Relaxed surfaces of Cs2SbInCl6 (Fm-3m)

Miller indices refer to the conventional cell with roughly a = 11.2 Å. A slab's termination, or an adsorbate's site, needn't be the most stable one. Unless it was free, the lattice is the bulk crystal's, which may come from another functional.

A (111) slab (24 Cl, 8 Cs, 4 In and 4 Sb atoms), relaxed in r2SCAN with the first 18 atoms held:
40
Lattice="7.9102 0 0 0 13.7009 0 0 0 29.2973" pbc="T T F"
Cl 1.88 1.086 12.954
Cl 6.03 1.086 12.954
Cs 0 4.567 13.034
Cl 3.955 4.679 12.954
Cl 2.075 7.936 12.954
Cl 5.835 7.936 12.954
Cs 3.955 11.417 13.034
Cl 0 11.53 12.954
In 3.955 2.283 14.649
In 0 9.134 14.649
Cs 0 0 16.263
Cl 1.88 3.481 16.343
Cl 6.03 3.481 16.343
Cl 0 6.738 16.343
Cs 3.955 6.85 16.263
Cl 2.075 10.332 16.343
Cl 5.835 10.332 16.343
Cl 3.955 13.588 16.343
In 0 4.613 8.249
Cl 0 2.422 9.874
Cl 1.881 5.819 9.918
Cl 6.029 5.819 9.918
Cl 1.869 12.433 10.044
Cl 6.041 12.433 10.044
Cl 3.955 9.129 10.111
Cs 0 9.166 10.185
Cs 3.955 2.183 10.315
Sb 0 13.565 11.331
Sb 3.955 6.961 11.391
Sb 0 4.456 17.906
Sb 3.955 11.554 17.967
Cs 0 9.234 18.983
Cs 3.955 2.252 19.112
Cl 0 2.288 19.186
Cl 2.086 12.685 19.253
Cl 5.824 12.685 19.253
Cl 2.074 5.598 19.379
Cl 5.837 5.598 19.379
Cl 3.955 8.995 19.423
In 3.955 6.805 21.048

A (111) slab (12 Cl, 4 Cs, 2 In and 2 Sb atoms), relaxed in r2SCAN with the first 10 atoms held:
20
Lattice="7.9102 0 0 -3.9551 6.8505 0 0 0 27.6827" pbc="T T F"
Sb 0 0 11.419
Cl 1.88 1.086 12.954
Cl 6.03 1.086 12.954
Cs 0 4.567 13.034
Cl 3.955 4.679 12.954
In 3.955 2.283 14.649
Cs 0 0 16.263
Cl -1.88 3.481 16.343
Cl 1.88 3.481 16.343
Cl 0 6.738 16.343
In 0 4.567 8.254
Cl 0 2.386 9.939
Cl -1.889 5.657 9.939
Cl 1.889 5.657 9.939
Cs 3.955 2.283 10.356
Sb 0 4.567 18.165
Cs 3.955 2.283 19.137
Cl 0 2.419 19.455
Cl -1.861 5.641 19.455
Cl 1.861 5.641 19.455

A (100) slab (18 Cl, 6 Cs, 3 In and 3 Sb atoms), relaxed in r2SCAN with the first 10 atoms held:
30
Lattice="7.9102 0 0 0 7.9102 0 0 0 30.5012" pbc="T T F"
Cl 3.955 3.955 13.783
Cs 3.955 0 13.921
Cs 0 3.955 13.921
Cl 0 0 14.059
Sb 0 0 16.718
Cl 1.88 1.88 16.718
Cl 6.03 1.88 16.718
In 3.955 3.955 16.718
Cl 1.88 6.03 16.718
Cl 6.03 6.03 16.718
Cl 0 0 8.135
Cl 3.955 3.955 8.443
Cs 3.955 0 8.795
Cs 0 3.955 8.795
In 0 0 10.906
Cl 2.077 2.077 11.108
Cl 5.834 2.077 11.108
Sb 3.955 3.955 11.097
Cl 2.077 5.834 11.108
Cl 5.834 5.834 11.108
Cl 0 0 19.415
Cs 3.955 0 19.518
Cs 0 3.955 19.518
Cl 3.955 3.955 19.625
Cl 2.113 2.113 21.811
Cl 5.798 2.113 21.811
Cl 2.113 5.798 21.811
Cl 5.798 5.798 21.811
Sb 3.955 3.955 22.087
In 0 0 22.36

A (210) slab (30 Cl, 10 Cs, 5 In and 5 Sb atoms), relaxed in r2SCAN with the first 20 atoms held:
50
Lattice="11.1868 0 0 -5.5934 12.5072 0 0 0 29.9531" pbc="T T F"
Cl 0 4.88 13.07
Cs -2.797 11.256 13.131
Cs 2.797 11.256 13.131
Cl 5.593 5.126 13.193
Cl 0 1.312 14.259
Cl -2.934 7.504 14.382
In 0 7.504 14.382
Cl 2.934 7.504 14.382
Sb 5.593 7.504 14.382
Cl 5.593 1.189 14.505
Cs 2.797 3.752 15.633
Cs 8.39 3.752 15.633
Cl 5.593 9.883 15.571
Cl 0 10.129 15.694
Cl 5.593 6.315 16.76
In 0 0 16.883
Cl 2.934 0 16.883
Sb 5.593 0 16.883
Cl 8.252 0 16.883
Cl 0 6.192 17.007
Cl 0 7.476 8.639
In 5.593 10.118 9.378
Sb 0 9.79 9.526
Cl 0 3.936 9.713
Cl -2.604 9.66 9.823
Cl 2.604 9.66 9.823
Cs -2.575 6.174 10.935
Cs 2.575 6.174 10.935
Cl 5.593 12.309 10.937
Cl 0 12.088 11.084
In 5.593 2.341 11.681
Cl 0 8.762 11.772
Sb 0 2.523 11.863
Cl 5.593 8.596 11.947
Cl 2.645 2.649 12.136
Cl 8.541 2.649 12.136
Cl 0 2.728 17.934
Cs -2.595 8.771 18.01
Cs 2.595 8.771 18.01
Cl 5.593 2.526 18.23
Cl 2.672 4.964 19.14
Cl 8.514 4.964 19.14
Cl 0 11.306 19.181
Sb 0 5.053 19.436
In 5.593 5.092 19.412
Cl 5.593 11.434 19.594
Cs 2.446 1.369 20.071
Cs 8.741 1.369 20.071
Cl 0 7.442 20.363
Cl 0 3.504 21.546

A (110) slab (18 Cl, 6 Cs, 3 In and 3 Sb atoms), relaxed in r2SCAN with the first 14 atoms held:
30
Lattice="7.9102 0 0 0 11.1868 0 0 0 28.0506" pbc="T T F"
Cl 1.88 0 11.95
Cl 6.03 0 11.95
Cl 2.075 5.593 12.145
Cl 5.835 5.593 12.145
In 3.955 0 14.025
Cs 0 2.797 14.025
Cl 3.955 2.934 14.025
Sb 3.955 5.593 14.025
Cl 3.955 8.252 14.025
Cs 0 8.39 14.025
Cl 2.075 5.593 15.905
Cl 5.835 5.593 15.905
Cl 1.88 0 16.1
Cl 6.03 0 16.1
Cl 1.976 0 8.324
Cl 5.934 0 8.324
Sb 0 0 9.944
In 0 5.593 10.063
Cs 3.955 2.314 10.28
Cl 0 2.683 10.297
Cl 0 8.504 10.297
Cs 3.955 8.872 10.28
Cs 3.955 2.314 17.771
Cl 0 2.683 17.754
Cl 0 8.504 17.754
Cs 3.955 8.872 17.771
In 0 5.593 17.988
Sb 0 0 18.107
Cl 1.976 0 19.727
Cl 5.934 0 19.727
